Relaxed structures: P63/mmc GaSe(0001) on P41212 TeO2(110)

4 cells of GaSe(0001) on 1 of TeO2(110), with [1-100] along [1-10]; the film is strained by +3.8% and +1.1% in the plane and −1.1% along its normal. The learned potential PET-MAD placed the film on the substrate, for up to three pairs of terminations. DFT then relaxed up to 6 Å on each side of the interface, with the rest of the substrate held and the rest of the film rigid, and the same atoms of each slab alone.

The interface (24 Ga, 48 O, 24 Se and 24 Te atoms), relaxed in r2SCAN+rVV10:
120
Lattice="6.7541 0 0 0 7.6001 0 0 0 57.6" pbc="T T F"
O 4.801 0.999 6.803
Te 0.072 0.448 7.266
Te 3.284 1.982 7.271
O 2.216 0.449 7.535
O 0.128 1.951 8.379
O 6.411 6.646 8.404
O 3.731 2.397 9.082
O 2.911 5.323 9.145
O 5.436 4.394 9.89
O 1.33 3.455 10.232
Te 3.364 4.003 10.308
Te 6.614 5.776 10.4
Te 0.114 2.041 10.506
Te 3.362 7.571 10.596
O 1.271 0.549 10.675
O 5.359 7.1 10.957
O 3.705 1.386 11.821
O 2.868 6.176 11.805
O 6.356 5.154 12.44
O 0.426 2.323 12.581
O 4.713 3.311 13.446
O 2.041 4.289 13.446
Te 0 3.8 13.699
Te 3.531 1.9 13.854
Te 3.223 5.7 13.854
Te 0 0 14.008
O 4.713 0.489 14.261
O 2.041 7.111 14.261
O 0.407 1.411 15.19
O 6.347 6.189 15.19
O 3.784 2.389 15.895
O 2.97 5.211 15.895
O 1.336 3.311 16.823
O 5.418 4.289 16.823
Te 3.377 3.8 17.077
Te 0.154 1.9 17.231
Te 6.6 5.7 17.231
Te 3.377 0 17.385
O 1.336 0.489 17.638
O 5.418 7.111 17.638
O 3.784 1.411 18.567
O 2.97 6.189 18.567
O 0.407 2.389 19.272
O 6.347 5.211 19.272
O 4.713 3.311 20.201
O 2.041 4.289 20.201
Te 0 3.8 20.453
Te 3.531 1.9 20.608
Te 3.223 5.7 20.608
Te 0 0 20.762
O 4.713 0.489 21.015
O 2.041 7.111 21.015
O 6.32 6.13 21.874
O 0.39 1.356 22.017
O 3.043 5.179 22.642
O 3.876 2.373 22.669
O 1.39 3.295 23.545
O 5.488 4.347 23.783
Te 3.397 3.777 23.854
Te 6.653 5.828 23.926
Te 0.147 1.955 24.053
Te 3.408 0.197 24.177
O 5.432 7.222 24.242
O 1.324 0.579 24.553
O 3.836 1.442 25.409
O 3.039 6.158 25.352
O 6.725 5.713 26.046
O 0.298 2.769 26.074
O 4.604 4.247 26.82
Te 3.486 5.719 27.144
Te 6.694 4.22 27.151
O 2.028 4.663 27.579
Se 4.399 0.735 30.309
Se 1.021 2.619 30.346
Se 1.016 6.444 30.344
Se 4.402 4.538 30.388
Ga 6.624 0.733 31.461
Ga 3.253 2.611 31.452
Ga 6.66 4.531 31.465
Ga 3.257 6.457 31.465
Ga 6.63 0.734 33.895
Ga 3.257 2.631 33.892
Ga 6.638 4.533 33.898
Ga 3.255 6.438 33.899
Se 4.396 0.734 35.011
Se 1.019 2.634 35.011
Se 4.396 4.534 35.011
Se 1.019 6.434 35.011
Se 6.627 0.737 38.252
Se 3.25 2.637 38.252
Se 6.627 4.537 38.252
Se 3.25 6.437 38.252
Ga 4.389 0.736 39.374
Ga 1.012 2.636 39.374
Ga 4.389 4.536 39.374
Ga 1.012 6.436 39.374
Ga 4.388 0.736 41.811
Ga 1.01 2.636 41.811
Ga 4.388 4.536 41.811
Ga 1.01 6.436 41.811
Se 6.626 0.737 42.931
Se 3.249 2.637 42.931
Se 6.626 4.537 42.931
Se 3.249 6.437 42.931
Se 4.397 0.737 46.173
Se 1.02 2.637 46.173
Se 4.397 4.537 46.173
Se 1.02 6.437 46.173
Ga 6.634 0.737 47.292
Ga 3.257 2.637 47.292
Ga 6.634 4.537 47.292
Ga 3.257 6.437 47.292
Ga 6.632 0.734 49.737
Ga 3.255 2.634 49.737
Ga 6.632 4.534 49.737
Ga 3.255 6.434 49.737
Se 4.396 0.735 50.859
Se 1.019 2.635 50.859
Se 4.396 4.535 50.859
Se 1.019 6.435 50.859

The strained slab of P63/mmc GaSe(0001) alone (24 Ga and 24 Se atoms), relaxed in r2SCAN+rVV10:
48
Lattice="6.7541 0 0 0 7.6001 0 0 0 33.6" pbc="T T F"
Se 4.387 0.719 6.532
Se 1.01 2.619 6.532
Se 4.387 4.519 6.532
Se 1.01 6.419 6.532
Ga 6.624 0.718 7.656
Ga 3.247 2.618 7.656
Ga 6.624 4.518 7.656
Ga 3.247 6.418 7.656
Ga 6.625 0.721 10.1
Ga 3.248 2.621 10.1
Ga 6.625 4.521 10.1
Ga 3.248 6.421 10.1
Se 4.388 0.722 11.22
Se 1.011 2.622 11.22
Se 4.388 4.522 11.22
Se 1.011 6.422 11.22
Se 6.619 0.725 14.461
Se 3.242 2.625 14.461
Se 6.619 4.525 14.461
Se 3.242 6.425 14.461
Ga 4.381 0.724 15.582
Ga 1.005 2.624 15.582
Ga 4.381 4.524 15.582
Ga 1.005 6.424 15.582
Ga 4.38 0.724 18.02
Ga 1.003 2.624 18.02
Ga 4.38 4.524 18.02
Ga 1.003 6.424 18.02
Se 6.618 0.725 19.139
Se 3.241 2.625 19.139
Se 6.618 4.525 19.139
Se 3.241 6.425 19.139
Se 4.389 0.726 22.382
Se 1.012 2.625 22.382
Se 4.389 4.525 22.382
Se 1.012 6.426 22.382
Ga 6.626 0.725 23.501
Ga 3.249 2.625 23.501
Ga 6.626 4.525 23.501
Ga 3.249 6.425 23.501
Ga 6.625 0.722 25.945
Ga 3.247 2.622 25.945
Ga 6.625 4.522 25.945
Ga 3.247 6.422 25.945
Se 4.388 0.723 27.068
Se 1.011 2.623 27.068
Se 4.388 4.523 27.068
Se 1.011 6.423 27.068

The interface (24 Ga, 48 O, 24 Se and 24 Te atoms), relaxed in r2SCAN+rVV10:
120
Lattice="6.7541 0 0 0 7.6001 0 0 0 57.6" pbc="T T F"
O 5.139 2.938 6.61
Te 3.637 2.231 7.307
Te 6.246 7.58 7.416
O 4.346 0.399 7.613
O 0.322 1.213 8.533
O 6.204 6.059 8.483
O 3.799 2.478 9.215
O 2.92 5.314 9.319
O 1.272 3.252 10.088
O 5.357 4.215 10.341
Te 3.271 3.938 10.467
Te 0.089 1.886 10.606
Te 6.542 5.653 10.564
Te 3.306 7.555 10.736
O 1.258 0.441 11.037
O 5.351 7.076 10.965
O 3.745 1.356 11.956
O 2.918 6.146 11.954
O 0.411 2.395 12.621
O 6.377 5.246 12.663
O 4.713 3.311 13.577
O 2.041 4.289 13.577
Te 0 3.8 13.83
Te 3.531 1.9 13.985
Te 3.223 5.7 13.985
Te 0 0 14.139
O 4.713 0.489 14.392
O 2.041 7.111 14.392
O 0.407 1.411 15.32
O 6.347 6.189 15.32
O 3.784 2.389 16.026
O 2.97 5.211 16.026
O 1.336 3.311 16.955
O 5.418 4.289 16.955
Te 3.377 3.8 17.207
Te 0.154 1.9 17.362
Te 6.6 5.7 17.362
Te 3.377 0 17.516
O 1.336 0.489 17.769
O 5.418 7.111 17.769
O 3.784 1.411 18.698
O 2.97 6.189 18.698
O 0.407 2.389 19.403
O 6.347 5.211 19.403
O 4.713 3.311 20.331
O 2.041 4.289 20.331
Te 0 3.8 20.584
Te 3.531 1.9 20.739
Te 3.223 5.7 20.739
Te 0 0 20.893
O 4.713 0.489 21.146
O 2.041 7.111 21.146
O 0.373 1.437 22.07
O 6.343 6.203 22.104
O 3.799 2.333 22.771
O 2.974 5.145 22.77
O 5.476 4.24 23.63
O 1.383 3.264 23.831
Te 3.445 3.754 23.968
Te 6.632 5.67 24.091
Te 0.192 1.84 24.17
Te 3.455 0.139 24.269
O 1.374 0.409 24.4
O 5.439 7.01 24.637
O 3.805 1.488 25.425
O 2.904 6.281 25.521
O 6.364 4.933 26.152
O 0.432 2.212 26.27
O 2.438 4.04 26.858
Te 0.523 3.772 27.265
Te 3.123 5.794 27.344
O 1.555 6.266 28.11
Se 2.876 0.268 30.519
Se 6.226 2.137 30.536
Se 6.215 5.943 30.498
Se 2.862 4.047 30.554
Ga 0.629 0.229 31.613
Ga 0.597 4.056 31.637
Ga 4.005 5.968 31.65
Ga 3.996 2.138 31.663
Ga 0.62 0.246 34.061
Ga 3.999 2.153 34.087
Ga 0.617 4.052 34.075
Ga 3.994 5.952 34.08
Se 2.857 0.251 35.191
Se 6.234 2.151 35.191
Se 2.857 4.051 35.191
Se 6.234 5.951 35.191
Se 0.626 0.254 38.431
Se 4.003 2.154 38.431
Se 0.626 4.054 38.431
Se 4.003 5.954 38.431
Ga 2.864 0.253 39.553
Ga 6.241 2.153 39.553
Ga 2.864 4.053 39.553
Ga 6.241 5.953 39.553
Ga 2.865 0.253 41.99
Ga 6.242 2.153 41.99
Ga 2.865 4.053 41.99
Ga 6.242 5.953 41.99
Se 0.627 0.254 43.11
Se 4.004 2.154 43.11
Se 0.627 4.054 43.11
Se 4.004 5.954 43.11
Se 2.856 0.255 46.353
Se 6.234 2.155 46.353
Se 2.856 4.054 46.353
Se 6.234 5.955 46.353
Ga 0.619 0.254 47.471
Ga 3.996 2.154 47.471
Ga 0.619 4.054 47.471
Ga 3.996 5.954 47.471
Ga 0.621 0.251 49.916
Ga 3.998 2.151 49.916
Ga 0.621 4.051 49.916
Ga 3.998 5.951 49.916
Se 2.857 0.252 51.038
Se 6.234 2.152 51.038
Se 2.857 4.052 51.038
Se 6.234 5.952 51.038
